Relaxed structures: Fm-3m Cu(100) on C2/c BiVO4(010)

4 cells of Cu(100) on 1 of BiVO4(010), with [01-1] along [001]; the film is strained by +1.4% and +1.2% in the plane and −1.9% along its normal. The learned potential PET-MAD placed the film on the substrate, for up to three pairs of terminations. DFT then relaxed up to 6 Å on each side of the interface, with the rest of the substrate held and the rest of the film rigid, and the same atoms of each slab alone.

The interface (Bi8Cu28O32V8), relaxed in r2SCAN+rVV10:
76
Lattice="5.1104 0 0 0.0016 5.1177 0 0 0 48" pbc="T T F"
O 2.017 1.145 6.929
O 0.517 3.979 6.934
V 1.276 0.001 7.871
Bi 3.841 2.563 7.905
O 5.075 0.831 8.777
O 2.606 4.291 8.757
O 2.585 1.801 9.716
O 5.09 3.321 9.71
V 1.279 2.558 10.612
Bi 3.837 5.117 10.614
O 0.594 1.327 11.558
O 1.96 3.794 11.552
O 3.12 1.288 12.66
O 4.547 3.829 12.66
Bi 1.278 0 13.577
V 3.834 2.559 13.582
O 0 1.835 14.498
O 2.557 3.282 14.498
O 2.556 0.724 15.536
O 0.001 4.394 15.536
V 3.833 0 16.452
Bi 1.278 2.559 16.457
O 4.546 1.271 17.374
O 3.121 3.847 17.374
O 1.991 1.271 18.442
O 0.566 3.847 18.442
V 1.278 0 19.364
Bi 3.834 2.559 19.359
O 0.001 0.724 20.28
O 2.556 4.394 20.28
O 2.555 1.835 21.318
O 0.001 3.282 21.318
Bi 3.833 0 22.239
V 1.278 2.559 22.235
O 0.565 1.288 23.156
O 1.992 3.83 23.156
O 3.11 1.299 24.248
O 4.546 3.803 24.237
Bi 1.287 5.11 25.135
V 3.839 2.553 25.169
O 5.105 1.779 26.092
O 2.593 3.309 26.114
O 2.453 0.742 27.087
O 0.036 4.309 27.101
V 3.847 0.053 27.901
Bi 1.258 2.543 27.978
O 4.533 1.374 28.776
O 3.23 4.103 29.088
Cu 1.957 4.034 30.711
Cu 4.554 4.008 30.719
Cu 1.978 1.492 30.838
Cu 4.57 1.488 30.751
Cu 0.7 0.17 32.461
Cu 3.276 0.191 32.475
Cu 0.7 2.78 32.467
Cu 3.276 2.757 32.491
Cu 1.978 1.471 34.227
Cu 4.554 1.471 34.23
Cu 1.991 4.033 34.232
Cu 4.541 4.033 34.248
Cu 0.71 0.193 35.976
Cu 3.265 0.193 35.976
Cu 0.711 2.751 35.976
Cu 3.266 2.751 35.976
Cu 1.988 1.473 37.694
Cu 4.543 1.473 37.694
Cu 1.989 4.031 37.694
Cu 4.544 4.031 37.694
Cu 0.709 0.191 39.443
Cu 3.264 0.191 39.443
Cu 0.71 2.75 39.443
Cu 3.265 2.75 39.443
Cu 1.988 1.471 41.127
Cu 4.543 1.471 41.127
Cu 1.988 4.029 41.127
Cu 4.544 4.029 41.127

The strained slab of Fm-3m Cu(100) alone (Cu28), relaxed in r2SCAN+rVV10:
28
Lattice="5.1104 0 0 0.0016 5.1177 0 0 0 24" pbc="T T F"
Cu 1.987 1.438 6.805
Cu 4.542 1.437 6.805
Cu 1.987 3.997 6.805
Cu 4.543 3.996 6.805
Cu 0.708 0.158 8.5
Cu 3.264 0.158 8.5
Cu 0.709 2.717 8.5
Cu 3.264 2.717 8.5
Cu 1.986 1.438 10.258
Cu 4.542 1.438 10.258
Cu 1.987 3.997 10.258
Cu 4.543 3.997 10.258
Cu 0.708 0.158 12.001
Cu 3.264 0.158 12.001
Cu 0.709 2.717 12.001
Cu 3.265 2.717 12.001
Cu 1.987 1.438 13.719
Cu 4.542 1.438 13.719
Cu 1.988 3.997 13.719
Cu 4.543 3.997 13.719
Cu 0.708 0.157 15.467
Cu 3.263 0.157 15.467
Cu 0.709 2.716 15.467
Cu 3.264 2.716 15.467
Cu 1.986 1.436 17.152
Cu 4.542 1.436 17.152
Cu 1.987 3.995 17.152
Cu 4.542 3.995 17.152

The interface (Bi8Cu28O32V8), relaxed in r2SCAN+rVV10:
76
Lattice="5.1104 0 0 0.0016 5.1177 0 0 0 48" pbc="T T F"
O 2.406 1.825 6.921
O 0.123 3.327 6.95
V 1.275 2.559 7.877
Bi 3.843 5.098 7.908
O 0.452 1.229 8.763
O 2.111 3.873 8.774
O 3.075 1.259 9.719
O 4.592 3.86 9.72
Bi 1.28 0.001 10.623
V 3.83 2.558 10.619
O 5.068 1.871 11.559
O 2.597 3.245 11.564
O 2.556 0.724 12.651
O 0.001 4.394 12.651
V 3.833 0 13.567
Bi 1.278 2.559 13.572
O 4.546 1.271 14.489
O 3.121 3.847 14.489
O 1.991 1.271 15.556
O 0.566 3.847 15.556
V 1.278 0 16.478
Bi 3.834 2.559 16.473
O 0.001 0.724 17.394
O 2.556 4.394 17.394
O 2.555 1.835 18.433
O 0.001 3.282 18.433
V 1.278 2.559 19.349
Bi 3.833 0 19.354
O 0.565 1.288 20.271
O 1.992 3.83 20.271
O 3.12 1.288 21.339
O 4.547 3.829 21.339
Bi 1.278 0 22.255
V 3.834 2.559 22.26
O 0 1.835 23.177
O 2.557 3.282 23.177
O 2.587 0.717 24.239
O 5.096 4.389 24.25
Bi 1.285 2.565 25.139
V 3.838 0.004 25.171
O 4.609 1.266 26.098
O 3.087 3.879 26.116
O 2.083 1.309 27.113
O 0.539 3.733 27.1
V 1.221 0.012 27.912
Bi 3.847 2.536 27.99
O 5.009 0.7 28.785
O 2.289 4.512 29.102
Cu 2.382 0.717 30.728
Cu 2.359 3.232 30.719
Cu 4.899 0.733 30.76
Cu 4.897 3.254 30.846
Cu 1.105 1.974 32.469
Cu 3.611 1.974 32.476
Cu 1.085 4.554 32.484
Cu 3.634 4.554 32.499
Cu 4.917 0.716 34.238
Cu 2.359 3.267 34.24
Cu 4.918 3.254 34.236
Cu 2.359 0.702 34.257
Cu 1.083 1.984 35.984
Cu 3.639 1.984 35.984
Cu 1.084 4.543 35.984
Cu 3.639 4.543 35.984
Cu 2.361 0.706 37.703
Cu 4.916 0.706 37.703
Cu 2.362 3.265 37.703
Cu 4.917 3.265 37.703
Cu 1.083 1.983 39.451
Cu 3.638 1.983 39.451
Cu 1.083 4.542 39.451
Cu 3.639 4.542 39.451
Cu 2.36 0.704 41.136
Cu 4.916 0.704 41.136
Cu 2.361 3.263 41.136
Cu 4.916 3.263 41.136
